Relaxed structures from a DFT study of S on As's site at the As core of the perfect 60° dislocation in GaAs (F-43m)

They can include metastable forms and reference structures, such as a clean host or a free molecule. Learned potentials proposed many of the starting structures, and made any amorphous part.

The defect in the dipole's cell (As287Ga288S, charge +1), relaxed in r2SCAN:
576
Lattice="18.9511 -19.7375 -0.8986 22.6495 19.7375 0.508 0 0 16.0337" pbc="T T T"
As 24.829 -0.439 -0.228
As 23.02 -3.716 0.013
Ga 18.344 -2.886 0
Ga 25.325 -2.876 0.015
Ga 23.182 -6.18 0.141
As 16.107 -3.756 0.083
As 20.608 -16.862 0.209
Ga 22.971 -16.023 0.204
As 23.175 -13.562 0.234
Ga 25.537 -12.771 0.248
As 25.603 -10.285 0.23
Ga 20.923 -9.455 0.222
As 20.875 -6.996 0.163
As 27.958 -6.933 0.208
Ga 16.27 -6.197 0.223
As 30.336 -3.443 0.19
Ga 16.111 -16.032 0.268
As 16.269 -13.578 0.327
Ga 18.571 -12.739 0.265
As 18.62 -10.285 0.266
Ga 27.949 -9.451 0.272
Ga 30.299 -5.999 0.274
Ga 14.067 -9.472 0.387
As 14.011 -7.049 0.392
Ga 11.645 -2.996 0.415
As 11.129 -0.615 0.407
As 11.784 -10.28 0.512
Ga 32.873 -2.74 0.495
Ga 9.475 -6.359 0.618
As 7.164 -7.042 0.724
As 9.474 -3.973 0.739
As 40.406 -0.436 0.664
As 33.495 -0.318 0.739
Ga 35.904 0.447 0.694
As 36.452 2.871 0.838
Ga 5.142 -2.885 0.872
Ga 1.17 0.439 1.047
Ga 32.138 3.974 1.01
Ga 34.443 7.051 0.961
As 5.615 -0.459 1.068
Ga 7.989 0.295 1.054
S 8.478 2.646 1.108
As 29.903 3.114 1.145
As 32.132 6.363 1.061
Ga 27.568 7.079 1.241
Ga 29.817 10.286 1.164
Ga 11.952 3.672 1.312
As 11.362 6.067 1.26
Ga 13.724 6.967 1.334
As 13.676 9.468 1.279
As 27.527 9.499 1.258
Ga 25.326 13.581 1.339
Ga 25.455 3.743 1.414
As 18.426 6.154 1.411
As 25.322 6.188 1.354
Ga 20.73 6.985 1.406
As 20.678 9.444 1.378
Ga 16.025 10.284 1.352
Ga 22.981 10.28 1.352
As 23.025 12.735 1.381
As 16.068 12.766 1.356
Ga 18.428 13.56 1.398
As 25.48 16.032 1.418
As 14.477 -0.551 1.547
As 16.291 2.836 1.472
As 23.222 2.857 1.506
Ga 18.591 3.689 1.496
As 18.614 16.023 1.459
Ga 20.986 16.863 1.466
Ga 16.706 0.384 1.673
Ga 23.629 0.417 1.734
As 21.374 -0.445 1.752
As 28.277 -0.362 1.773
As 19.526 -3.72 2.026
Ga 21.802 -2.888 1.987
As 26.607 -3.665 2.064
Ga 14.943 -2.943 2.073
Ga 28.95 -2.776 2.122
Ga 30.268 0.906 2.064
Ga 19.513 -16.02 2.226
Ga 22.027 -12.735 2.241
As 22.089 -10.272 2.229
Ga 24.419 -9.463 2.225
As 17.422 -7.013 2.228
As 24.39 -6.987 2.162
Ga 19.701 -6.175 2.16
Ga 26.716 -6.146 2.187
As 17.183 -16.881 2.261
As 19.699 -13.564 2.263
Ga 15.176 -12.723 2.346
As 29.118 -10.333 2.294
Ga 17.481 -9.459 2.276
As 31.476 -6.893 2.31
As 15.196 -10.289 2.375
Ga 12.869 -6.251 2.412
As 12.748 -3.834 2.4
Ga 10.639 -9.51 2.538
Ga 33.854 -6.123 2.457
As 34.01 -3.639 2.507
As 10.613 -7.109 2.596
Ga 36.445 -2.862 2.571
As 36.957 -0.43 2.688
Ga 39.336 0.422 2.679
Ga 6.076 -6.203 2.752
As 6.159 -3.769 2.85
Ga 8.458 -3.068 2.773
Ga 32.567 0.733 2.788
Ga 35.458 3.795 2.863
As 35.536 6.217 2.944
As 2.233 -0.421 3.05
As 33.169 3.089 2.982
As 9.037 -0.683 3.067
Ga 4.599 0.419 3.092
As 5.128 2.849 3.11
Ga 7.543 3.575 3.122
As 7.761 6.069 3.131
Ga 30.999 7.122 3.089
As 30.967 9.524 3.146
Ga 28.763 3.908 3.167
As 28.722 6.316 3.228
Ga 10.139 6.878 3.262
As 24.12 9.458 3.349
Ga 12.49 10.315 3.266
Ga 26.4 10.309 3.278
As 26.428 12.745 3.327
Ga 13.188 0.199 3.436
As 12.783 2.705 3.394
As 26.603 2.912 3.424
As 14.915 6.135 3.369
As 21.896 6.16 3.416
Ga 17.241 6.978 3.405
Ga 24.173 7.009 3.363
As 17.194 9.451 3.366
Ga 19.522 10.268 3.383
As 19.573 12.732 3.4
Ga 21.901 13.563 3.395
Ga 24.416 16.881 3.442
As 19.786 2.856 3.529
Ga 15.095 3.656 3.464
Ga 22.058 3.704 3.497
As 22.085 16.021 3.461
As 17.915 -0.448 3.725
Ga 20.176 0.408 3.717
Ga 27.048 0.495 3.725
As 24.829 -0.438 3.781
As 23.021 -3.716 4.022
Ga 18.345 -2.885 4.009
Ga 25.325 -2.876 4.024
As 16.107 -3.755 4.097
As 20.619 -16.862 4.222
Ga 22.988 -16.025 4.231
As 23.181 -13.563 4.242
Ga 25.553 -12.795 4.248
As 25.609 -10.299 4.231
Ga 20.924 -9.455 4.231
As 20.875 -6.995 4.172
As 27.958 -6.931 4.215
Ga 16.27 -6.196 4.233
Ga 23.183 -6.18 4.15
As 30.336 -3.441 4.198
Ga 16.111 -16.031 4.279
As 16.269 -13.577 4.336
Ga 18.572 -12.738 4.275
As 18.62 -10.284 4.276
Ga 27.951 -9.45 4.28
Ga 30.299 -5.997 4.283
Ga 14.067 -9.471 4.394
As 14.01 -7.048 4.397
Ga 11.64 -2.987 4.422
As 11.136 -0.6 4.381
As 11.783 -10.279 4.519
Ga 32.873 -2.739 4.504
Ga 9.473 -6.347 4.624
As 7.164 -7.04 4.732
As 9.465 -3.957 4.741
As 40.407 -0.436 4.675
As 33.494 -0.317 4.748
Ga 35.903 0.448 4.704
As 36.452 2.872 4.848
Ga 5.162 -2.863 4.881
Ga 32.137 3.975 5.018
Ga 34.442 7.052 4.969
As 5.698 -0.445 5.079
Ga 8.122 0.32 5.074
Ga 1.173 0.439 5.064
As 8.814 2.732 5.099
As 32.132 6.363 5.069
As 29.903 3.114 5.153
Ga 27.568 7.08 5.25
Ga 29.818 10.289 5.172
Ga 11.357 3.474 5.287
As 11.328 6.008 5.272
Ga 13.673 6.931 5.344
As 13.664 9.446 5.288
As 27.528 9.5 5.266
Ga 25.332 13.587 5.348
Ga 25.455 3.743 5.423
As 18.425 6.154 5.424
As 25.322 6.188 5.363
Ga 20.729 6.985 5.416
As 20.678 9.445 5.388
Ga 16.012 10.274 5.361
Ga 22.982 10.282 5.361
As 23.028 12.738 5.389
As 16.065 12.76 5.365
Ga 18.425 13.557 5.407
As 25.497 16.039 5.427
As 16.296 2.835 5.504
As 23.222 2.857 5.517
Ga 18.593 3.69 5.515
As 18.614 16.021 5.468
Ga 20.987 16.863 5.477
As 14.461 -0.542 5.566
Ga 16.696 0.38 5.683
Ga 23.629 0.417 5.743
As 21.374 -0.446 5.763
As 28.277 -0.362 5.781
As 19.525 -3.719 6.036
Ga 21.802 -2.889 5.997
As 26.607 -3.665 6.072
Ga 14.937 -2.934 6.083
Ga 28.95 -2.775 6.13
Ga 30.267 0.906 6.073
Ga 19.519 -16.021 6.235
Ga 22.033 -12.735 6.249
As 22.091 -10.272 6.236
Ga 24.425 -9.469 6.229
As 17.421 -7.012 6.238
As 24.393 -6.992 6.167
Ga 19.7 -6.174 6.169
Ga 26.717 -6.146 6.195
As 17.186 -16.881 6.27
As 19.704 -13.564 6.27
As 29.12 -10.322 6.304
Ga 17.481 -9.458 6.285
As 31.477 -6.891 6.318
Ga 15.176 -12.722 6.354
As 15.196 -10.287 6.383
Ga 12.867 -6.252 6.417
As 12.745 -3.836 6.402
Ga 10.638 -9.507 6.544
Ga 33.854 -6.123 6.465
As 34.011 -3.638 6.515
As 10.61 -7.106 6.601
Ga 36.446 -2.861 6.579
As 36.958 -0.43 6.697
Ga 39.337 0.423 6.689
Ga 6.073 -6.206 6.761
Ga 8.454 -3.091 6.797
Ga 32.566 0.734 6.796
As 6.153 -3.775 6.861
Ga 35.456 3.797 6.871
As 33.168 3.089 6.991
As 35.536 6.219 6.952
As 9.04 -0.724 7.103
As 2.259 -0.417 7.053
Ga 4.636 0.431 7.083
As 5.196 2.858 7.11
Ga 7.645 3.616 7.124
Ga 30.998 7.122 7.097
Ga 28.764 3.908 7.175
As 7.76 6.104 7.165
As 28.722 6.315 7.236
As 30.966 9.524 7.154
As 12.669 2.705 7.321
Ga 10.136 6.891 7.252
Ga 12.49 10.318 7.271
Ga 26.398 10.307 7.287
As 26.426 12.743 7.336
Ga 13.147 0.233 7.441
As 26.604 2.911 7.432
Ga 14.995 3.64 7.442
As 14.889 6.124 7.371
As 21.895 6.159 7.425
Ga 17.22 6.968 7.411
Ga 24.172 7.008 7.372
As 17.186 9.444 7.373
As 24.118 9.456 7.357
Ga 19.516 10.264 7.391
As 19.572 12.729 7.408
Ga 21.901 13.564 7.403
Ga 24.426 16.886 7.447
As 19.785 2.855 7.542
Ga 22.057 3.703 7.507
As 22.091 16.022 7.468
As 17.908 -0.448 7.736
Ga 20.171 0.406 7.726
Ga 27.048 0.494 7.733
As 24.83 -0.44 7.79
As 23.022 -3.72 8.03
Ga 18.341 -2.884 8.017
Ga 25.326 -2.878 8.033
As 16.102 -3.752 8.105
As 20.636 -16.861 8.224
Ga 23.016 -16.029 8.219
As 25.608 -10.285 8.247
Ga 20.926 -9.455 8.239
As 20.876 -6.996 8.18
As 27.959 -6.928 8.224
Ga 16.267 -6.193 8.241
Ga 23.185 -6.185 8.158
As 30.336 -3.44 8.207
Ga 16.109 -16.03 8.284
As 16.27 -13.576 8.343
As 23.185 -13.563 8.251
Ga 25.547 -12.774 8.266
Ga 18.574 -12.738 8.281
As 18.621 -10.284 8.283
Ga 27.952 -9.444 8.289
Ga 30.3 -5.996 8.291
Ga 14.065 -9.47 8.402
As 14.008 -7.047 8.405
Ga 11.642 -3.012 8.433
As 11.132 -0.636 8.399
As 11.782 -10.276 8.527
Ga 32.873 -2.739 8.512
Ga 9.473 -6.363 8.637
As 7.162 -7.045 8.741
As 40.415 -0.436 8.68
Ga 35.902 0.449 8.711
As 9.468 -3.98 8.759
As 33.494 -0.317 8.756
Ga 5.162 -2.86 8.891
As 36.45 2.872 8.855
Ga 32.137 3.975 9.026
Ga 34.441 7.054 8.977
As 5.7 -0.442 9.088
Ga 8.122 0.331 9.084
Ga 1.185 0.441 9.062
As 32.131 6.364 9.078
As 8.814 2.742 9.152
As 29.903 3.113 9.162
Ga 29.816 10.284 9.181
Ga 11.351 3.448 9.287
As 11.319 5.998 9.27
Ga 13.656 6.925 9.348
Ga 27.568 7.078 9.258
As 13.661 9.443 9.295
As 27.526 9.498 9.275
Ga 25.456 3.741 9.431
As 18.415 6.151 9.428
As 25.322 6.187 9.371
Ga 20.722 6.982 9.423
As 20.675 9.443 9.395
Ga 16.007 10.271 9.368
Ga 22.979 10.281 9.369
As 23.027 12.737 9.397
As 16.064 12.759 9.373
Ga 18.424 13.557 9.415
Ga 25.33 13.587 9.356
As 25.497 16.039 9.435
As 16.257 2.834 9.486
As 23.224 2.855 9.524
Ga 18.564 3.686 9.513
As 18.616 16.021 9.475
Ga 20.99 16.864 9.482
As 14.445 -0.539 9.567
Ga 16.678 0.384 9.689
As 21.373 -0.448 9.769
As 28.277 -0.363 9.789
Ga 23.628 0.415 9.751
As 19.524 -3.72 10.042
Ga 21.801 -2.89 10.003
As 26.607 -3.666 10.082
Ga 14.932 -2.928 10.09
Ga 28.95 -2.776 10.139
Ga 30.267 0.906 10.081
Ga 19.517 -16.021 10.23
As 22.091 -10.272 10.245
Ga 24.424 -9.47 10.245
As 17.42 -7.012 10.244
As 24.392 -6.992 10.181
Ga 19.7 -6.175 10.176
Ga 26.717 -6.146 10.205
As 17.185 -16.881 10.272
As 19.703 -13.564 10.277
Ga 22.032 -12.735 10.253
As 29.12 -10.323 10.312
Ga 17.48 -9.458 10.292
As 31.476 -6.891 10.326
Ga 15.176 -12.722 10.361
As 15.195 -10.287 10.391
Ga 12.868 -6.257 10.429
As 12.746 -3.843 10.417
Ga 33.854 -6.123 10.471
As 34.01 -3.638 10.522
Ga 10.638 -9.511 10.557
As 10.611 -7.111 10.617
Ga 36.445 -2.862 10.585
As 36.958 -0.43 10.702
Ga 39.336 0.423 10.689
Ga 6.073 -6.207 10.769
Ga 8.456 -3.093 10.807
Ga 32.566 0.734 10.805
As 6.155 -3.775 10.869
Ga 35.456 3.796 10.879
As 33.168 3.089 10.999
As 35.536 6.219 10.959
As 9.045 -0.724 11.109
As 2.257 -0.418 11.06
Ga 4.632 0.431 11.087
As 5.191 2.858 11.121
Ga 30.998 7.121 11.106
Ga 7.639 3.617 11.162
Ga 28.764 3.907 11.184
As 7.758 6.104 11.179
As 28.722 6.314 11.245
Ga 10.135 6.89 11.244
As 30.966 9.522 11.163
As 12.664 2.704 11.336
Ga 12.489 10.317 11.276
Ga 26.398 10.307 11.295
As 26.425 12.742 11.344
As 26.605 2.911 11.441
Ga 14.991 3.639 11.445
As 14.888 6.122 11.373
As 21.893 6.158 11.43
Ga 17.219 6.967 11.418
Ga 24.171 7.007 11.379
As 17.185 9.443 11.381
As 24.118 9.456 11.365
Ga 19.515 10.264 11.399
As 19.571 12.729 11.416
Ga 21.9 13.563 11.411
Ga 13.143 0.232 11.452
As 19.782 2.853 11.535
Ga 22.055 3.702 11.509
As 22.09 16.021 11.476
Ga 24.424 16.886 11.454
As 17.906 -0.449 11.738
Ga 20.168 0.405 11.731
Ga 27.049 0.494 11.741
As 24.83 -0.44 11.798
As 23.021 -3.717 12.038
Ga 18.341 -2.884 12.024
Ga 25.325 -2.877 12.041
As 16.103 -3.753 12.109
As 20.613 -16.863 12.226
Ga 22.979 -16.024 12.205
Ga 20.924 -9.455 12.246
As 20.875 -6.996 12.188
As 27.958 -6.933 12.235
Ga 16.268 -6.194 12.248
Ga 23.182 -6.181 12.166
As 30.336 -3.442 12.215
Ga 16.111 -16.031 12.29
As 23.179 -13.563 12.259
Ga 25.551 -12.795 12.284
Ga 18.572 -12.739 12.288
As 18.62 -10.285 12.291
As 25.608 -10.3 12.264
Ga 27.951 -9.452 12.298
Ga 30.299 -5.999 12.299
As 16.269 -13.577 12.351
Ga 14.067 -9.473 12.412
As 14.01 -7.05 12.416
Ga 11.641 -3.012 12.443
As 11.13 -0.636 12.417
As 11.784 -10.281 12.536
Ga 32.873 -2.74 12.52
Ga 9.471 -6.358 12.65
As 7.161 -7.045 12.75
As 40.405 -0.437 12.685
Ga 35.903 0.448 12.718
As 9.464 -3.972 12.776
As 33.495 -0.318 12.764
Ga 5.159 -2.864 12.897
As 36.451 2.872 12.862
Ga 32.137 3.974 13.035
Ga 34.443 7.051 12.986
As 5.691 -0.445 13.094
Ga 8.113 0.321 13.086
Ga 1.17 0.438 13.062
As 32.131 6.363 13.087
As 8.8 2.732 13.199
As 29.903 3.113 13.171
Ga 29.816 10.284 13.189
Ga 11.343 3.472 13.291
As 11.326 6.006 13.269
Ga 27.568 7.078 13.266
As 13.663 9.444 13.302
As 27.526 9.498 13.283
Ga 25.454 3.742 13.438
As 18.422 6.152 13.433
As 25.321 6.187 13.379
Ga 13.67 6.928 13.354
Ga 20.727 6.984 13.429
As 20.677 9.444 13.402
Ga 16.01 10.273 13.376
Ga 22.98 10.281 13.376
As 23.027 12.737 13.405
As 16.064 12.759 13.38
Ga 18.424 13.557 13.422
Ga 25.33 13.586 13.364
As 25.494 16.038 13.443
As 16.288 2.83 13.473
As 23.221 2.856 13.53
Ga 18.587 3.688 13.514
As 18.613 16.021 13.483
Ga 20.985 16.862 13.488
As 14.452 -0.542 13.572
Ga 16.687 0.378 13.698
As 21.373 -0.447 13.775
As 28.277 -0.363 13.798
Ga 23.629 0.417 13.758
As 19.524 -3.72 14.05
Ga 21.801 -2.889 14.012
As 26.607 -3.665 14.09
Ga 14.937 -2.932 14.096
Ga 28.95 -2.776 14.147
Ga 30.268 0.906 14.091
Ga 19.513 -16.02 14.242
Ga 24.419 -9.463 14.248
As 24.39 -6.987 14.187
Ga 19.7 -6.175 14.184
Ga 26.716 -6.146 14.213
As 17.182 -16.882 14.282
As 19.699 -13.564 14.286
Ga 22.026 -12.735 14.263
As 22.088 -10.272 14.253
As 29.117 -10.337 14.324
Ga 17.481 -9.459 14.3
As 17.421 -7.014 14.252
As 31.475 -6.894 14.334
Ga 15.176 -12.723 14.37
As 15.196 -10.289 14.401
Ga 12.87 -6.256 14.439
As 12.749 -3.84 14.427
Ga 33.853 -6.124 14.479
As 34.009 -3.639 14.531
Ga 10.639 -9.513 14.564
As 10.614 -7.113 14.623
Ga 36.445 -2.862 14.594
As 36.957 -0.43 14.711
Ga 39.336 0.422 14.7
Ga 6.075 -6.206 14.778
Ga 8.453 -3.073 14.823
Ga 32.567 0.733 14.813
As 6.154 -3.772 14.878
Ga 35.458 3.795 14.888
As 33.169 3.088 15.008
As 35.536 6.217 14.969
As 9.04 -0.69 15.133
As 2.228 -0.422 15.064
Ga 4.591 0.417 15.078
As 5.11 2.848 15.116
Ga 30.998 7.121 15.114
Ga 7.517 3.568 15.155
Ga 28.764 3.907 15.192
As 7.755 6.061 15.211
Ga 10.135 6.87 15.238
As 30.966 9.523 15.171
As 12.746 2.694 15.291
As 28.721 6.314 15.253
Ga 12.489 10.313 15.282
Ga 26.399 10.308 15.303
As 26.603 2.911 15.449
Ga 15.072 3.647 15.439
As 14.909 6.13 15.379
As 21.895 6.159 15.439
Ga 17.237 6.974 15.425
Ga 24.172 7.008 15.387
As 17.192 9.448 15.388
As 24.119 9.457 15.373
Ga 19.521 10.266 15.407
As 19.572 12.73 15.424
As 26.426 12.744 15.352
Ga 21.9 13.562 15.419
Ga 13.17 0.199 15.48
As 19.786 2.855 15.547
Ga 22.058 3.703 15.519
As 22.083 16.02 15.483
Ga 24.415 16.88 15.46
As 17.914 -0.449 15.746
Ga 20.175 0.407 15.739
Ga 27.048 0.495 15.75
